Relaxed structures from a DFT study of Nb on W's site beside an adatom of H in free-standing monolayer 2H-WSe2

They can include metastable forms and reference structures, such as a clean host or a free molecule. Learned potentials proposed many of the starting structures, and made any amorphous part.

A slab (HNbSe72W35, charge -2), relaxed in r2SCAN+rVV10:
109
Lattice="19.7951 0 0 -9.8975 17.143 0 0 0 19" pbc="T T F"
Se 0.004 1.914 7.236
Se 3.29 1.897 7.246
Se 6.592 1.901 7.232
Se 9.892 1.903 7.217
Se 13.193 1.905 7.205
Se 16.499 1.918 7.186
Se -1.646 4.765 7.227
Se 1.649 4.763 7.24
Se 4.944 4.761 7.235
Se 8.244 4.763 7.227
Se 11.545 4.766 7.217
Se 14.848 4.771 7.21
Se -3.296 7.625 7.224
Se 0.002 7.621 7.231
Se 3.299 7.623 7.235
Se 6.596 7.624 7.235
Se 9.896 7.625 7.231
Se 13.198 7.623 7.226
Se -4.949 10.478 7.233
Se -1.649 10.476 7.23
Se 1.648 10.473 7.23
Se 4.953 10.485 7.239
Se 8.248 10.485 7.24
Se 11.548 10.482 7.235
Se -6.604 13.332 7.248
Se -3.303 13.33 7.234
Se -0.003 13.326 7.223
Se 3.303 13.325 7.226
Se -4.947 16.184 7.236
Se -1.653 16.185 7.224
Se 1.635 16.182 7.207
Se 4.912 16.173 7.168
Se 8.239 16.156 7.213
Se 6.616 13.34 7.259
Se 9.883 13.356 7.276
Se -8.24 16.172 7.254
W 6.561 17.129 8.787
W 1.652 2.866 8.91
W 4.947 2.856 8.899
W 8.248 2.855 8.888
W 11.545 2.857 8.874
W 14.851 2.86 8.86
W 18.136 2.859 8.885
W -3.302 5.72 8.883
W -0.003 5.723 8.897
W 3.299 5.722 8.9
W 6.597 5.714 8.895
W 9.899 5.714 8.887
W 13.199 5.712 8.882
W -4.945 8.571 8.892
W -1.649 8.573 8.894
W 1.647 8.575 8.899
W 4.946 8.576 8.899
W 8.248 8.574 8.898
W 11.551 8.572 8.894
W -6.592 11.422 8.904
W -3.296 11.425 8.897
W -0.001 11.427 8.894
W 3.292 11.425 8.897
W 6.599 11.425 8.91
W 9.903 11.421 8.903
W -8.235 14.273 8.934
W -4.943 14.281 8.905
W -1.646 14.281 8.891
W 1.645 14.282 8.882
W 4.94 14.309 8.88
W -6.58 17.134 8.907
W -3.292 17.136 8.895
W 0.001 17.139 8.881
W 3.29 17.133 8.859
W 8.254 14.323 8.968
Nb 9.865 17.118 8.964
Se 16.497 1.849 10.509
Se 9.905 1.903 10.545
Se 13.204 1.899 10.521
Se 14.85 4.747 10.542
Se 11.551 4.755 10.545
Se 3.301 13.345 10.547
Se 1.658 16.191 10.542
Se 4.969 16.213 10.526
Se 3.3 1.902 10.567
Se 6.603 1.903 10.555
Se -0.01 1.957 10.599
Se -1.663 4.76 10.55
Se 1.648 4.774 10.565
Se 4.949 4.762 10.561
Se 8.252 4.759 10.553
Se -3.299 7.615 10.555
Se -0.004 7.622 10.564
Se 3.298 7.624 10.563
Se 6.599 7.619 10.56
Se 9.9 7.615 10.555
Se 13.201 7.611 10.552
Se -4.942 10.468 10.562
Se -1.647 10.475 10.56
Se 1.644 10.478 10.564
Se 4.942 10.479 10.565
Se 8.252 10.474 10.57
Se 11.553 10.468 10.569
Se -6.58 13.318 10.581
Se -3.29 13.329 10.561
Se 0.005 13.334 10.554
Se 6.571 13.333 10.576
Se 9.907 13.322 10.595
Se -8.2 16.169 10.615
Se -4.931 16.187 10.57
Se -1.639 16.188 10.554
Se 8.332 16.095 10.815
H 9.423 15.41 11.832

A slab (HNbSe72W35, charge -2), relaxed in HSE06:
109
Lattice="19.7233 0 0 -9.8616 17.0809 0 0 0 19" pbc="T T F"
Se 0 1.924 7.239
Se 6.569 1.89 7.245
Se 9.862 1.89 7.24
Se 13.154 1.89 7.245
Se 4.925 4.74 7.238
Se 8.214 4.737 7.229
Se 11.509 4.737 7.229
Se 14.798 4.74 7.238
Se -1.644 4.75 7.244
Se 1.644 4.751 7.244
Se -3.283 7.596 7.236
Se 0 7.596 7.242
Se 3.283 7.596 7.236
Se 6.565 7.585 7.222
Se 9.862 7.583 7.215
Se 13.159 7.585 7.222
Se -4.929 10.445 7.238
Se -1.642 10.442 7.246
Se 1.643 10.442 7.246
Se 4.929 10.445 7.238
Se 8.194 10.423 7.188
Se 11.53 10.423 7.188
Se 0 13.283 7.25
Se -1.644 16.124 7.248
Se 1.644 16.124 7.248
Se 3.278 1.89 7.255
Se 16.445 1.89 7.255
Se -6.598 13.295 7.28
Se -3.298 13.284 7.256
Se 3.298 13.284 7.256
Se 6.599 13.295 7.28
Se 9.862 13.316 7.252
Se -8.201 16.092 7.272
Se -4.93 16.122 7.253
Se 4.93 16.122 7.253
Se 8.201 16.092 7.272
W 9.862 11.367 8.789
Nb 0 0.011 8.942
W 4.929 2.848 8.904
W 8.218 2.844 8.897
W 11.506 2.844 8.897
W 14.795 2.848 8.903
W -1.645 2.865 8.913
W 1.645 2.865 8.913
W -3.289 5.703 8.899
W 0 5.704 8.904
W 3.289 5.703 8.9
W 6.574 5.694 8.89
W 9.862 5.688 8.882
W 13.149 5.694 8.89
W -4.93 8.54 8.891
W -1.643 8.543 8.903
W 1.644 8.543 8.903
W 4.93 8.54 8.891
W 8.214 8.539 8.868
W 11.509 8.539 8.868
W -3.287 11.381 8.908
W 0 11.385 8.909
W 3.287 11.381 8.908
W 6.585 11.369 8.894
W 13.138 11.369 8.894
W -4.93 14.236 8.924
W -1.643 14.229 8.911
W 1.644 14.229 8.911
W 4.93 14.236 8.924
W -6.555 17.079 8.917
W -3.283 17.074 8.909
W 0 17.076 8.905
W 3.283 17.074 8.909
W 6.555 17.079 8.917
W 8.261 14.215 8.983
W 11.463 14.215 8.983
Se 8.221 4.749 10.549
Se 11.503 4.749 10.549
Se 6.585 7.599 10.545
Se 9.862 7.596 10.527
Se 13.139 7.599 10.545
Se 8.264 10.454 10.523
Se 11.46 10.454 10.523
Se 3.288 1.904 10.569
Se 6.576 1.9 10.561
Se 9.862 1.9 10.559
Se 13.147 1.9 10.561
Se 16.436 1.905 10.568
Se 0 1.953 10.605
Se -1.649 4.762 10.566
Se 1.649 4.762 10.566
Se 4.935 4.751 10.557
Se 14.789 4.751 10.557
Se -3.293 7.597 10.559
Se 0 7.597 10.565
Se 3.293 7.597 10.559
Se -4.943 10.431 10.558
Se -1.644 10.435 10.569
Se 1.644 10.435 10.569
Se 4.943 10.431 10.557
Se -6.566 13.256 10.584
Se -3.286 13.277 10.573
Se 0 13.281 10.571
Se 3.287 13.277 10.573
Se 6.566 13.256 10.584
Se -8.181 16.135 10.621
Se -4.92 16.133 10.582
Se -1.64 16.129 10.569
Se 1.641 16.129 10.569
Se 4.921 16.133 10.582
Se 8.181 16.135 10.621
Se 9.862 13.428 10.812
H 9.862 14.7 11.812

A slab (HNbSe72W35, charge -2), relaxed in HSE06:
109
Lattice="19.7233 0 0 -9.8616 17.0809 0 0 0 19" pbc="T T F"
Se 0.005 1.902 7.245
Se 6.567 1.895 7.237
Se 9.854 1.897 7.222
Se 13.144 1.899 7.208
Se 16.44 1.917 7.185
Se -1.639 4.748 7.231
Se 1.643 4.744 7.245
Se 4.926 4.744 7.241
Se 8.214 4.747 7.233
Se 11.502 4.75 7.222
Se 14.793 4.755 7.214
Se -3.285 7.597 7.229
Se 0.002 7.593 7.236
Se 3.287 7.596 7.24
Se 6.573 7.597 7.241
Se 9.86 7.598 7.237
Se 13.149 7.596 7.231
Se -4.931 10.441 7.237
Se -1.644 10.438 7.234
Se 1.642 10.436 7.236
Se 4.936 10.448 7.245
Se 8.217 10.448 7.246
Se 11.505 10.445 7.241
Se -3.292 13.283 7.238
Se -0.005 13.278 7.227
Se 3.289 13.276 7.229
Se -4.931 16.126 7.242
Se -1.648 16.127 7.229
Se 1.627 16.124 7.211
Se 4.888 16.111 7.168
Se 8.214 16.097 7.223
Se 3.278 1.891 7.252
Se -6.581 13.285 7.253
Se 6.597 13.295 7.268
Se 9.847 13.309 7.285
Se -8.215 16.116 7.265
W 6.532 17.07 8.776
W 4.929 2.846 8.902
W 8.218 2.846 8.89
W 11.502 2.847 8.874
W 18.07 2.85 8.886
W 1.648 2.856 8.913
W 14.797 2.85 8.859
W -3.29 5.7 8.884
W -0.004 5.701 8.899
W 3.287 5.701 8.902
W 6.573 5.694 8.897
W 9.862 5.694 8.889
W 13.151 5.692 8.883
W -4.928 8.54 8.893
W -1.644 8.542 8.895
W 1.641 8.543 8.9
W 4.928 8.545 8.901
W 8.218 8.544 8.901
W 11.509 8.541 8.896
W -6.568 11.382 8.906
W -3.284 11.384 8.897
W -0.001 11.386 8.894
W 3.28 11.386 8.898
W 6.575 11.384 8.913
W 9.866 11.379 8.907
W -8.204 14.22 8.937
W -4.925 14.229 8.906
W -1.641 14.23 8.892
W 1.638 14.231 8.881
W 4.918 14.256 8.88
W -6.556 17.075 8.911
W -3.281 17.075 8.896
W -0.001 17.077 8.883
W 3.277 17.071 8.858
W 8.23 14.271 8.977
Nb 9.828 17.056 8.973
Se 16.436 1.837 10.502
Se 9.869 1.896 10.542
Se 13.157 1.891 10.517
Se -1.658 4.742 10.547
Se 11.509 4.738 10.543
Se 14.796 4.729 10.539
Se 3.287 13.298 10.544
Se 1.652 16.133 10.538
Se 4.955 16.156 10.519
Se 3.289 1.896 10.567
Se 6.579 1.896 10.554
Se -0.011 1.952 10.597
Se 4.931 4.746 10.56
Se 8.222 4.742 10.551
Se 1.642 4.757 10.564
Se -3.288 7.587 10.552
Se -0.004 7.594 10.561
Se 3.286 7.597 10.562
Se 6.574 7.592 10.559
Se 9.864 7.588 10.554
Se 13.153 7.583 10.55
Se -4.924 10.43 10.56
Se -1.642 10.437 10.557
Se 1.639 10.441 10.561
Se 4.924 10.442 10.564
Se 8.221 10.436 10.57
Se 11.511 10.43 10.566
Se -6.555 13.27 10.579
Se -3.278 13.281 10.559
Se 0.004 13.287 10.551
Se 6.544 13.287 10.573
Se 9.874 13.27 10.594
Se -8.17 16.112 10.613
Se -4.913 16.128 10.568
Se -1.634 16.13 10.552
Se 8.318 16.029 10.837
H 9.396 15.356 11.832

A slab (HNbSe72W35), relaxed in r2SCAN+rVV10:
109
Lattice="19.7951 0 0 -9.8975 17.143 0 0 0 19" pbc="T T F"
Se 3.307 1.902 7.844
Se 6.6 1.905 7.842
Se 9.893 1.906 7.837
Se 13.185 1.907 7.832
Se 16.464 1.925 7.815
Se 0.024 1.954 7.803
Se -1.653 4.771 7.833
Se 1.658 4.774 7.84
Se 4.95 4.762 7.842
Se 8.246 4.763 7.841
Se 11.542 4.765 7.837
Se 14.839 4.772 7.835
Se -3.3 7.622 7.839
Se 0 7.62 7.839
Se 3.301 7.621 7.838
Se 6.598 7.618 7.841
Se 9.896 7.619 7.84
Se 13.194 7.623 7.839
Se -4.945 10.474 7.84
Se -1.649 10.475 7.839
Se 1.649 10.474 7.838
Se 4.946 10.47 7.834
Se 8.248 10.472 7.839
Se 11.548 10.474 7.841
Se -6.589 13.324 7.842
Se -3.295 13.33 7.84
Se 0 13.331 7.836
Se 3.298 13.33 7.833
Se 6.593 13.319 7.833
Se 9.905 13.328 7.839
Se 8.221 16.146 7.8
Se -8.205 16.168 7.813
Se -4.935 16.187 7.842
Se -1.646 16.188 7.838
Se 1.646 16.189 7.834
Se 4.94 16.188 7.826
W 6.609 -0.002 9.507
W 9.899 0.001 9.502
W 13.194 0.001 9.496
H 18.097 0.98 9.496
W -1.651 2.877 9.5
W 1.666 2.873 9.505
W 4.953 2.857 9.508
W 8.248 2.859 9.506
W 11.542 2.859 9.501
W 14.827 2.868 9.497
W -0.001 5.715 9.504
W 3.303 5.723 9.506
W 6.598 5.715 9.507
W 9.895 5.715 9.505
W 13.192 5.718 9.503
W 16.492 5.717 9.502
W -4.949 8.57 9.505
W -1.649 8.571 9.504
W 1.651 8.571 9.504
W 4.947 8.571 9.504
W 8.247 8.57 9.505
W 11.545 8.571 9.505
W -6.593 11.421 9.506
W -3.296 11.425 9.505
W 0.001 11.427 9.503
W 3.3 11.426 9.501
W 6.591 11.419 9.501
W 9.898 11.425 9.504
W -8.237 14.276 9.504
W -4.941 14.281 9.506
W -1.645 14.284 9.504
W 1.65 14.284 9.499
W 4.947 14.285 9.496
W 8.243 14.263 9.499
Nb -9.874 17.13 9.501
W -6.583 17.139 9.507
W 6.581 17.134 9.495
Se 3.305 1.902 11.169
Se 6.602 1.904 11.172
Se 9.897 1.905 11.168
Se 13.187 1.905 11.164
Se 16.462 1.921 11.178
Se 0.02 1.953 11.2
Se -1.654 4.769 11.17
Se 1.655 4.773 11.17
Se 4.95 4.763 11.172
Se 8.248 4.763 11.171
Se 11.544 4.762 11.168
Se 14.84 4.768 11.166
Se -3.299 7.619 11.169
Se 0 7.62 11.169
Se 3.3 7.623 11.172
Se 6.598 7.62 11.17
Se 9.896 7.619 11.171
Se 13.194 7.62 11.17
Se -4.945 10.473 11.172
Se -1.647 10.475 11.17
Se 1.651 10.476 11.167
Se 4.945 10.474 11.169
Se 8.246 10.475 11.168
Se 11.547 10.474 11.17
Se -6.59 13.324 11.17
Se -3.293 13.33 11.171
Se 0.004 13.332 11.168
Se 3.3 13.333 11.163
Se 6.59 13.322 11.163
Se 9.9 13.329 11.166
Se 8.217 16.147 11.195
Se -8.21 16.168 11.195
Se -4.935 16.187 11.172
Se -1.642 16.188 11.17
Se 1.65 16.189 11.164
Se 4.941 16.189 11.164

A slab (HNbSe72W35), relaxed in HSE06:
109
Lattice="19.7233 0 0 -9.8616 17.0809 0 0 0 19" pbc="T T F"
Se 0.023 1.946 7.81
Se 3.296 1.895 7.848
Se 6.576 1.897 7.846
Se 9.856 1.899 7.841
Se 13.137 1.901 7.835
Se 16.405 1.918 7.821
Se 4.932 4.745 7.847
Se 8.215 4.746 7.845
Se 11.5 4.749 7.841
Se -1.647 4.756 7.836
Se 1.651 4.756 7.844
Se 14.785 4.756 7.838
Se -3.288 7.596 7.842
Se 0.001 7.593 7.843
Se 3.288 7.593 7.842
Se 6.574 7.59 7.845
Se 9.859 7.592 7.844
Se 13.146 7.596 7.843
Se -4.927 10.436 7.844
Se -1.642 10.437 7.843
Se 1.643 10.436 7.841
Se 4.928 10.432 7.838
Se 8.218 10.434 7.842
Se 11.507 10.436 7.845
Se -6.564 13.276 7.846
Se -3.283 13.282 7.844
Se 0 13.282 7.84
Se 3.286 13.282 7.837
Se 6.569 13.272 7.837
Se 9.869 13.279 7.843
Se -8.175 16.109 7.818
Se -4.917 16.129 7.846
Se -1.64 16.129 7.842
Se 1.64 16.131 7.837
Se 4.921 16.13 7.829
Se 8.192 16.09 7.806
W 9.863 0 9.502
W 13.146 0.001 9.496
H 18.033 0.976 9.496
W 4.935 2.847 9.509
W 8.218 2.848 9.506
W 11.499 2.848 9.501
W -1.647 2.871 9.5
W 1.66 2.862 9.506
W 14.773 2.858 9.497
W -3.291 5.697 9.502
W -0.002 5.695 9.504
W 3.29 5.702 9.507
W 6.574 5.694 9.508
W 9.859 5.695 9.505
W 13.144 5.698 9.503
W -4.932 8.54 9.505
W -1.643 8.541 9.505
W 1.645 8.54 9.505
W 4.929 8.54 9.505
W 8.217 8.539 9.506
W 11.503 8.54 9.506
W -6.569 11.38 9.507
W -3.283 11.384 9.506
W 0.002 11.386 9.503
W 3.288 11.385 9.501
W 6.568 11.379 9.501
W 9.862 11.384 9.504
W -8.207 14.224 9.505
W -4.923 14.229 9.507
W -1.638 14.232 9.504
W 1.644 14.233 9.499
W 4.929 14.235 9.496
W 8.213 14.212 9.499
Nb -9.836 17.066 9.501
W -6.558 17.076 9.507
W -3.276 17.079 9.507
W 6.553 17.071 9.495
Se 0.018 1.944 11.194
Se 3.293 1.895 11.166
Se 6.579 1.897 11.169
Se 9.861 1.897 11.165
Se 13.139 1.898 11.16
Se 16.404 1.914 11.172
Se 4.931 4.746 11.169
Se 8.218 4.745 11.168
Se 11.502 4.745 11.164
Se -1.649 4.753 11.168
Se 1.648 4.755 11.167
Se 14.786 4.751 11.163
Se -3.288 7.593 11.165
Se 0 7.593 11.166
Se 3.288 7.596 11.169
Se 6.573 7.592 11.167
Se 9.86 7.591 11.168
Se 13.146 7.593 11.166
Se -4.927 10.435 11.168
Se -1.64 10.438 11.167
Se 1.645 10.439 11.164
Se 4.928 10.436 11.166
Se 8.215 10.438 11.164
Se 11.505 10.437 11.167
Se -6.566 13.276 11.167
Se -3.28 13.282 11.168
Se 0.005 13.283 11.164
Se 3.288 13.285 11.159
Se 6.567 13.275 11.159
Se 9.864 13.281 11.162
Se -8.18 16.11 11.192
Se -4.917 16.129 11.169
Se -1.636 16.129 11.167
Se 1.645 16.131 11.16
Se 4.922 16.13 11.161
Se 8.188 16.091 11.189

A slab (HNbSe72W35), relaxed in HSE06:
109
Lattice="19.7233 0 0 -9.8616 17.0809 0 0 0 19" pbc="T T F"
Se 0.018 1.938 7.161
Se 3.299 1.891 7.187
Se 6.588 1.892 7.174
Se 9.873 1.893 7.174
Se 13.159 1.892 7.184
Se 16.443 1.904 7.184
Se -1.634 4.747 7.184
Se 4.945 4.739 7.174
Se 8.231 4.738 7.174
Se 11.516 4.739 7.175
Se 14.801 4.743 7.178
Se 1.662 4.752 7.176
Se -3.275 7.589 7.173
Se 0.013 7.589 7.173
Se 3.3 7.589 7.173
Se 6.588 7.584 7.174
Se 9.874 7.584 7.175
Se 13.161 7.585 7.176
Se -4.915 10.43 7.174
Se -1.63 10.433 7.173
Se 1.655 10.433 7.172
Se 4.94 10.426 7.175
Se 8.23 10.429 7.184
Se 11.519 10.427 7.179
Se -6.556 13.272 7.184
Se -3.272 13.277 7.174
Se 0.013 13.278 7.172
Se 3.298 13.278 7.181
Se 6.576 13.26 7.176
Se 9.882 13.268 7.184
Se -8.162 16.107 7.161
Se -4.903 16.124 7.176
Se -1.627 16.124 7.173
Se 1.649 16.125 7.175
Se 4.922 16.125 7.175
Se 8.205 16.111 7.235
W 4.948 2.843 8.838
W 8.231 2.841 8.836
W 11.512 2.843 8.839
W -1.638 2.853 8.848
W 1.661 2.866 8.844
W 14.802 2.85 8.845
W -3.28 5.699 8.84
W 0.017 5.698 8.839
W 3.305 5.697 8.836
W 6.588 5.687 8.836
W 9.874 5.687 8.836
W 13.157 5.689 8.838
W -4.916 8.535 8.837
W -1.631 8.537 8.836
W 1.656 8.538 8.835
W 4.943 8.532 8.837
W 8.23 8.528 8.839
W 11.517 8.53 8.838
W -6.555 11.371 8.84
W -3.272 11.38 8.836
W 0.013 11.381 8.835
W 3.297 11.375 8.838
W 6.574 11.37 8.844
W 9.881 11.374 8.846
W -8.198 14.216 8.849
W -4.907 14.226 8.839
W -1.628 14.226 8.836
W 1.65 14.228 8.838
W 4.941 14.226 8.844
W -6.537 17.066 8.844
W -3.264 17.074 8.837
W 0.01 17.075 8.837
W 3.284 17.068 8.844
Nb 0.084 0.035 8.855
W 16.373 0.023 8.851
W 8.217 14.147 8.852
Se 8.202 16.11 10.388
Se 3.307 1.895 10.497
Se 6.591 1.893 10.499
Se 9.87 1.892 10.499
Se 13.151 1.896 10.501
Se 16.438 1.919 10.514
Se 0.025 1.96 10.536
Se 4.946 4.741 10.498
Se 8.23 4.738 10.497
Se 11.514 4.74 10.5
Se -1.634 4.758 10.501
Se 1.666 4.761 10.503
Se 14.799 4.75 10.503
Se -3.274 7.593 10.501
Se 0.013 7.593 10.499
Se 3.299 7.59 10.499
Se 6.586 7.581 10.499
Se 9.874 7.581 10.5
Se 13.162 7.586 10.499
Se -4.912 10.429 10.501
Se -1.629 10.433 10.497
Se 1.653 10.432 10.499
Se 4.933 10.42 10.503
Se 8.229 10.421 10.502
Se 11.525 10.421 10.503
Se 6.56 13.247 10.517
Se -6.547 13.267 10.501
Se -3.268 13.276 10.5
Se 0.011 13.276 10.499
Se 3.291 13.273 10.498
Se 9.893 13.255 10.514
Se -8.141 16.102 10.536
Se -4.894 16.123 10.503
Se -1.627 16.123 10.499
Se 1.641 16.123 10.503
Se 4.904 16.119 10.517
H 7.97 15.99 11.839

A slab (HNbSe72W35, charge -1, net moment 1 μB), relaxed in HSE06:
109
Lattice="19.7233 0 0 -9.8616 17.0809 0 0 0 19" pbc="T T F"
Se 9.862 7.587 7.249
Se 8.194 10.428 7.231
Se 11.531 10.428 7.232
Se 0 1.928 7.265
Se 3.281 1.894 7.283
Se 6.571 1.892 7.272
Se 9.861 1.892 7.267
Se 13.152 1.893 7.27
Se 16.442 1.895 7.281
Se 4.925 4.742 7.266
Se 8.215 4.739 7.257
Se 11.509 4.739 7.257
Se 14.798 4.743 7.265
Se -1.644 4.753 7.272
Se 1.644 4.753 7.272
Se -3.283 7.598 7.266
Se 0 7.598 7.271
Se 3.284 7.598 7.266
Se 6.564 7.586 7.254
Se 13.159 7.586 7.254
Se -4.928 10.447 7.275
Se -1.643 10.444 7.275
Se 1.643 10.444 7.275
Se 4.929 10.447 7.274
Se -6.583 13.295 7.303
Se -3.29 13.288 7.284
Se 0 13.286 7.279
Se 3.29 13.288 7.283
Se 6.584 13.295 7.301
Se 9.862 13.301 7.323
Se -8.192 16.103 7.29
Se -4.925 16.127 7.285
Se -1.643 16.128 7.276
Se 1.642 16.128 7.275
Se 4.925 16.127 7.282
Se 8.193 16.103 7.289
W 3.308 0.003 8.948
W 9.862 -0.001 8.934
W 16.415 0.003 8.946
W 4.932 2.85 8.932
W 8.219 2.847 8.925
W 11.505 2.847 8.924
W 14.792 2.85 8.931
W -1.646 2.866 8.939
W 1.646 2.866 8.94
W -3.288 5.704 8.928
W 0 5.704 8.933
W 3.289 5.704 8.929
W 6.574 5.693 8.919
W 9.862 5.69 8.912
W 13.149 5.693 8.919
W -4.931 8.541 8.925
W -1.643 8.546 8.933
W 1.644 8.546 8.933
W 4.931 8.541 8.924
W 8.212 8.536 8.906
W 11.512 8.536 8.906
W 9.862 11.335 8.858
W -6.576 11.387 8.938
W -3.284 11.387 8.94
W 0 11.388 8.939
W 3.285 11.387 8.939
W 6.576 11.387 8.936
W -1.641 14.234 8.941
W 1.641 14.234 8.94
W -3.279 17.079 8.939
W 3.279 17.079 8.938
Nb 0 0.008 8.961
W -8.213 14.229 8.994
W -4.926 14.234 8.954
W 4.926 14.234 8.951
W 8.213 14.229 8.992
Se 0 1.95 10.628
Se 3.29 1.91 10.597
Se 6.578 1.904 10.592
Se 9.862 1.903 10.588
Se 13.145 1.904 10.59
Se 16.433 1.91 10.595
Se 8.221 4.749 10.579
Se 11.503 4.748 10.579
Se -1.648 4.762 10.595
Se 1.648 4.762 10.595
Se 4.935 4.751 10.587
Se 14.789 4.751 10.586
Se -3.291 7.597 10.591
Se 0 7.598 10.594
Se 3.291 7.597 10.59
Se 6.58 7.592 10.578
Se 9.862 7.592 10.564
Se 13.143 7.591 10.579
Se -4.933 10.431 10.594
Se -1.642 10.437 10.6
Se 1.643 10.437 10.599
Se 4.934 10.431 10.592
Se 8.237 10.434 10.568
Se 11.486 10.434 10.569
Se -6.554 13.266 10.622
Se -3.279 13.282 10.606
Se 0.001 13.284 10.602
Se 3.28 13.282 10.604
Se 6.554 13.266 10.62
Se -8.173 16.142 10.64
Se -4.915 16.137 10.61
Se -1.638 16.134 10.6
Se 1.639 16.133 10.599
Se 4.915 16.137 10.608
Se 8.172 16.141 10.639
Se 9.861 13.385 10.767
H 9.86 14.572 11.769

A slab (HNbSe72W35, charge -1, net moment 1 μB), relaxed in HSE06:
109
Lattice="19.7233 0 0 -9.8616 17.0809 0 0 0 19" pbc="T T F"
Se 6.573 1.9 7.736
Se 9.862 1.898 7.728
Se 13.151 1.9 7.736
Se -1.648 4.745 7.749
Se 4.932 4.742 7.736
Se 8.219 4.745 7.728
Se 11.505 4.745 7.728
Se 14.791 4.742 7.736
Se -3.288 7.593 7.73
Se 0 7.585 7.735
Se 3.289 7.592 7.73
Se 6.575 7.591 7.726
Se 9.862 7.592 7.726
Se 13.148 7.592 7.726
Se -4.929 10.436 7.726
Se -1.642 10.436 7.727
Se 1.643 10.436 7.727
Se 4.929 10.436 7.726
Se 8.22 10.44 7.73
Se 11.504 10.441 7.73
Se -6.569 13.281 7.738
Se -3.286 13.284 7.728
Se 0 13.283 7.726
Se 3.286 13.284 7.728
Se 6.569 13.281 7.738
Se 9.862 13.292 7.746
Se -4.922 16.132 7.741
Se -1.64 16.131 7.728
Se 1.641 16.132 7.728
Se 4.922 16.132 7.742
Se 0 1.937 7.765
Se 3.286 1.895 7.757
Se 16.438 1.895 7.758
Se 1.648 4.745 7.75
Se -8.191 16.122 7.752
Se 8.191 16.122 7.752
Nb 0 0.006 9.438
W 3.314 0.001 9.414
W 6.587 -0.001 9.393
W 9.862 0 9.387
W 13.136 -0.001 9.394
W 16.41 0.001 9.414
W 4.936 2.849 9.403
W 8.223 2.848 9.388
W 11.501 2.848 9.388
W 14.788 2.849 9.403
W 1.667 2.864 9.425
W 18.057 2.865 9.425
W -0.001 5.7 9.404
W 3.297 5.704 9.397
W 6.578 5.697 9.388
W 9.862 5.695 9.385
W 13.145 5.697 9.388
W 16.427 5.704 9.396
W -4.933 8.541 9.386
W -1.643 8.541 9.389
W 1.643 8.541 9.389
W 4.933 8.541 9.386
W 8.218 8.54 9.385
W 11.506 8.54 9.385
W -6.568 11.379 9.389
W -3.285 11.386 9.386
W 0 11.386 9.385
W 3.285 11.386 9.386
W 6.569 11.379 9.389
W 9.861 11.387 9.393
W -8.207 14.215 9.407
W -4.92 14.229 9.395
W -1.642 14.232 9.387
W 1.642 14.232 9.387
W 4.92 14.228 9.394
W 8.207 14.215 9.407
Se 9.862 1.897 11.047
Se 8.222 4.747 11.045
Se 11.501 4.748 11.045
Se -3.293 7.604 11.049
Se 3.293 7.604 11.049
Se 6.577 7.594 11.045
Se 9.862 7.592 11.043
Se 13.147 7.594 11.045
Se -4.926 10.434 11.047
Se -1.642 10.44 11.045
Se 1.642 10.44 11.045
Se 4.926 10.434 11.046
Se 8.217 10.433 11.046
Se 11.506 10.433 11.046
Se -3.278 13.279 11.049
Se 0 13.282 11.045
Se 3.279 13.279 11.049
Se -1.634 16.128 11.049
Se 1.634 16.128 11.049
Se 3.314 1.899 11.075
Se 6.587 1.899 11.052
Se 13.137 1.899 11.052
Se 16.411 1.9 11.075
Se -1.663 4.782 11.068
Se 1.662 4.781 11.068
Se 4.942 4.752 11.054
Se 14.781 4.753 11.054
Se 0 7.602 11.054
Se -6.556 13.264 11.055
Se 6.556 13.264 11.055
Se 9.862 13.272 11.061
Se -8.135 16.081 11.091
Se -4.9 16.123 11.06
Se 4.9 16.123 11.06
Se 8.136 16.08 11.091
Se 0 2.082 11.155
H 0.001 0.412 11.274
